Relaxed structures: I41/a HfGeO4(112) on I41/amd HfSiO4(100)

1 cell of HfGeO4(112) on 1 of HfSiO4(100), with [11-1] along [001]; the film is strained by −4.3% and −4.6% in the plane and +4.6% along its normal. The learned potential PET-MAD placed the film on the substrate, for up to three pairs of terminations. DFT then relaxed up to 6 Å on each side of the interface, with the rest of the substrate held and the rest of the film rigid, and the same atoms of each slab alone.

The interface (14 Ge, 26 Hf, 104 O and 12 Si atoms), relaxed in r2SCAN+rVV10:
156
Lattice="5.9625 0 0 0 6.557 0 0 0 53.76" pbc="T T F"
O 5.711 0.001 6.923
O 4.722 3.277 6.923
O 3.362 1.182 7.976
O 1.109 2.094 7.974
Si 5.926 3.277 7.979
O 1.108 4.462 7.974
O 3.361 5.371 7.974
Si 4.507 6.555 7.98
Hf 3.05 3.277 8.157
Hf 1.419 6.556 8.156
O 4.947 3.279 9.329
O 5.487 6.555 9.328
O 2.587 3.279 10.176
O 1.883 6.555 10.177
Hf 5.941 0 11.38
O 4.043 1.214 11.391
O 0.427 2.063 11.392
Si 1.5 3.277 11.389
Hf 4.493 3.279 11.38
O 0.428 4.492 11.393
O 4.044 5.342 11.391
Si 2.972 6.556 11.388
O 1.904 0 12.603
O 2.567 3.279 12.603
O 5.549 0 13.455
O 4.886 3.279 13.455
Hf 1.491 0 14.668
Si 4.472 0 14.668
O 3.395 1.213 14.668
O 1.077 2.065 14.668
Si 0 3.279 14.668
Hf 2.981 3.279 14.668
O 1.077 4.492 14.668
O 3.395 5.344 14.668
O 5.549 0 15.882
O 4.886 3.279 15.882
O 1.904 0 16.734
O 2.567 3.279 16.734
Hf 0 0 17.947
Si 2.981 0 17.947
O 4.058 1.213 17.947
O 0.414 2.065 17.947
Si 1.491 3.279 17.947
Hf 4.472 3.279 17.947
O 0.414 4.492 17.947
O 4.058 5.344 17.947
O 1.904 0 19.16
O 2.567 3.279 19.16
O 5.549 0 20.012
O 4.886 3.279 20.012
O 3.402 1.215 21.23
Hf 2.981 3.28 21.221
Si 5.953 3.282 21.23
O 1.078 4.486 21.242
O 3.397 5.346 21.219
Hf 1.489 6.556 21.233
Si 4.482 6.556 21.24
O 1.072 2.072 21.256
O 4.841 3.297 22.411
O 5.55 6.546 22.459
O 1.965 0.003 23.281
O 2.615 3.29 23.367
O 0.345 4.521 24.273
O 0.348 2.116 24.351
Si 1.402 3.319 24.432
Si 3.036 0.098 24.497
O 4.146 1.269 24.55
Hf 4.476 3.341 24.489
Hf 0.073 0.031 24.587
O 4.028 5.387 24.653
O 1.958 0.353 25.644
O 2.181 3.379 25.828
O 0.088 5.875 26.546
O 4.533 3.447 26.68
O 0.454 1.931 27.172
O 3.901 0.552 27.389
Ge 1.624 3.465 27.555
Hf 1.748 0.328 27.73
Ge 4.744 2.043 27.79
O 2.607 4.976 27.79
Hf 4.701 5.244 27.852
O 2.515 2.239 28.45
O 0.329 4.067 28.616
O 0.045 0.119 28.943
O 4.7 2.341 29.549
O 2.486 0.161 29.882
O 4.486 5.032 29.973
O 2.136 3.876 30.518
Ge 5.923 0.358 30.667
Hf 2.985 2.021 30.727
Hf 0.043 3.688 30.719
Ge 2.999 5.352 30.847
O 0.893 1.812 30.933
O 0.561 5.535 31.548
O 4.452 0.687 31.567
O 4.286 3.399 31.897
O 2.887 5.599 32.589
O 2.724 1.786 32.912
O 0.67 3.472 32.922
O 0.332 0.648 33.512
Ge 4.121 3.648 33.638
Hf 4.206 0.426 33.723
Ge 1.248 2.102 33.835
Hf 1.165 5.321 33.753
O 5.039 5.098 33.962
O 4.7 2.277 34.548
O 2.645 3.957 34.56
O 2.484 0.144 34.886
O 1.095 2.32 35.586
O 4.841 0.193 35.919
O 0.931 5.064 35.909
O 4.502 3.926 36.509
Ge 2.329 0.37 36.635
Hf 2.413 3.705 36.72
Hf 5.335 2.042 36.75
Ge 5.419 5.38 36.832
O 3.247 1.82 36.959
O 2.908 5.556 37.545
O 0.852 0.679 37.557
O 0.692 3.422 37.883
O 5.265 5.599 38.583
O 5.101 1.786 38.906
O 3.048 3.472 38.916
O 2.71 0.648 39.506
Ge 0.536 3.648 39.632
Hf 0.621 0.426 39.717
Hf 3.542 5.321 39.747
Ge 3.626 2.102 39.829
O 1.455 5.098 39.956
O 1.115 2.277 40.542
O 5.023 3.957 40.554
O 4.862 0.144 40.88
O 3.461 2.337 41.575
O 1.254 0.211 41.924
O 3.302 5.086 41.917
O 0.871 3.953 42.481
Ge 4.676 0.427 42.615
Hf 1.733 2.069 42.72
Hf 4.738 3.753 42.753
Ge 1.816 5.38 42.817
O 5.583 1.882 42.914
O 3.228 0.703 43.571
O 5.294 5.671 43.603
O 2.994 3.418 43.932
O 1.75 5.473 44.579
O 1.37 1.599 44.75
O 5.301 3.589 44.818
Ge 0.073 2.286 45.685
Ge 2.808 3.776 45.712
Hf 5.949 5.472 45.703
Hf 2.886 0.516 45.757
O 5.083 0.814 45.9
O 3.819 5.179 46.2
O 3.316 2.352 46.541
O 1.061 3.664 46.499
O 1.365 6.414 46.841

The strained slab of I41/a HfGeO4(112) alone (14 Ge, 14 Hf and 56 O atoms), relaxed in r2SCAN+rVV10:
84
Lattice="5.9625 0 0 0 6.557 0 0 0 33.6" pbc="T T F"
O 0.416 5.873 6.694
O 0.717 2.083 7.026
O 4.415 3.39 6.994
O 3.925 0.564 7.333
O 2.655 4.929 7.639
Hf 1.792 0.271 7.822
Ge 4.933 1.968 7.82
Ge 1.705 3.458 7.839
Hf 4.859 5.227 7.766
O 2.436 2.154 8.711
O 0.41 4.141 8.78
O 0.028 0.272 8.942
O 4.746 2.32 9.602
O 2.444 0.072 9.928
O 4.521 5.054 9.964
O 2.162 3.858 10.614
Ge 5.921 0.36 10.71
Hf 2.998 1.988 10.777
Hf 0.048 3.673 10.811
Ge 3.067 5.315 10.914
O 0.903 1.789 11.046
O 4.439 0.658 11.616
O 0.534 5.533 11.602
O 4.277 3.415 11.954
O 2.883 5.598 12.653
O 2.72 1.785 12.977
O 0.666 3.471 12.986
O 0.328 0.647 13.577
Ge 4.117 3.647 13.703
Hf 4.202 0.426 13.787
Hf 1.161 5.32 13.818
Ge 1.244 2.101 13.9
O 5.035 5.098 14.027
O 4.696 2.276 14.613
O 2.641 3.957 14.625
O 2.48 0.143 14.951
O 1.091 2.32 15.651
O 4.837 0.193 15.983
O 0.927 5.064 15.974
O 4.498 3.926 16.574
Ge 2.325 0.369 16.7
Hf 5.331 2.041 16.815
Hf 2.409 3.704 16.785
Ge 5.415 5.379 16.897
O 3.243 1.819 17.023
O 0.848 0.678 17.622
O 2.904 5.555 17.61
O 0.688 3.421 17.948
O 5.261 5.598 18.648
O 5.097 1.785 18.971
O 3.044 3.471 18.98
O 2.706 0.647 19.571
Ge 0.532 3.647 19.697
Hf 0.617 0.426 19.782
Hf 3.538 5.32 19.812
Ge 3.622 2.101 19.894
O 1.451 5.098 20.02
O 1.111 2.276 20.607
O 5.019 3.957 20.619
O 4.858 0.143 20.945
O 3.457 2.336 21.64
O 1.25 0.21 21.988
O 3.298 5.085 21.981
O 0.867 3.952 22.546
Ge 4.672 0.427 22.68
Hf 1.729 2.069 22.785
Hf 4.734 3.752 22.818
Ge 1.812 5.379 22.882
O 5.579 1.882 22.979
O 3.224 0.703 23.636
O 5.29 5.67 23.667
O 2.99 3.418 23.997
O 1.746 5.473 24.644
O 1.366 1.599 24.815
O 5.298 3.588 24.882
Hf 2.882 0.515 25.822
Ge 0.069 2.285 25.75
Ge 2.804 3.776 25.777
Hf 5.945 5.471 25.767
O 5.079 0.813 25.965
O 3.815 5.179 26.264
O 3.312 2.351 26.606
O 1.057 3.663 26.564
O 1.361 6.413 26.906
